Relaxed structures from a DFT study of the aqueous cleavage of the Si-O bond of Si(CH3)3-OSiH3 (a cluster model of a low-k organosilicate) by H3PO4 with H3O⁺; 3 further explicit waters, its parts already together

They can include metastable forms and fragments. Learned potentials proposed many of the starting structures.

The reactants' complex (3 C, 24 H, 9 O, 1 P and 2 Si atoms, charge +1, singlet), relaxed in B3LYP-D4 in a continuum of water:
39
pbc="F F F"
C -3.341 0.305 -0.839
Si -2.219 1.687 -0.306
C -3.049 3.35 -0.403
C -1.495 1.38 1.381
O -0.927 1.688 -1.414
Si 0.262 2.782 -1.809
O -0.369 -0.709 -2.365
P 0.686 -1.354 -1.41
O -0.124 -1.877 -0.174
O 1.778 -0.406 -1.003
O 1.207 -2.562 -2.245
O 1.37 -3.179 1.507
O 2.539 -4.204 -0.791
O 2.7 -1.186 2.87
O 2.065 0.677 1.179
H -2.834 -0.67 -0.771
H -4.231 0.273 -0.189
H -3.682 0.448 -1.878
H -3.423 3.552 -1.42
H -3.908 3.379 0.289
H -2.361 4.163 -0.119
H -0.779 2.173 1.655
H -2.288 1.365 2.147
H -0.976 0.408 1.409
H -0.357 4.038 -2.291
H 1.101 3.071 -0.622
H 1.078 2.172 -2.88
H -0.651 0.21 -2.078
H 1.781 -3.233 -1.715
H 1.904 0.196 0.227
H 1.869 -2.54 2.071
H 0.42 -2.372 0.528
H 0.922 -3.789 2.114
H 2.249 -3.92 0.108
H 3.498 -4.055 -0.815
H 2.387 -1.022 3.775
H 3.663 -1.298 2.947
H 2.308 -0.031 1.871
H 1.229 1.089 1.46

The products' complex (3 C, 24 H, 9 O, 1 P and 2 Si atoms, charge +1, singlet), relaxed in B3LYP-D4 in a continuum of water:
39
pbc="F F F"
C -0.09 3.842 -0.268
Si 0.003 2.278 -1.265
C 1.749 1.693 -1.493
C -0.94 2.387 -2.857
O -1.269 -2.439 -0.922
Si -0.991 -1.845 -2.448
O -1.446 1.683 2.021
P -0.866 0.546 1.092
O -1.666 -0.721 1.145
O 0.579 0.436 1.653
O -0.817 1.059 -0.37
O 0.746 -1.102 4.116
O -0.745 -2.6 2.676
O 0.619 -3.525 0.691
O 2.113 -1.222 0.566
H 0.394 4.664 -0.822
H 0.426 3.733 0.699
H -1.136 4.131 -0.073
H 2.274 1.62 -0.528
H 2.302 2.404 -2.13
H 1.773 0.705 -1.98
H -0.509 3.181 -3.49
H -1.998 2.631 -2.674
H -0.892 1.441 -3.419
H -0.934 -3.027 -3.337
H 0.297 -1.113 -2.513
H -2.089 -0.941 -2.866
H -2.389 1.888 1.89
H -1.486 -1.793 -0.201
H 1.216 -0.254 1.175
H 0.891 -4.449 0.575
H 1.642 -1.432 4.289
H 0.855 -0.388 3.457
H -0.114 -2.086 3.309
H -1.204 -1.874 2.13
H -0.043 -3.321 -0.017
H -0.165 -3.082 1.991
H 2.235 -0.996 -0.37
H 1.675 -2.108 0.572
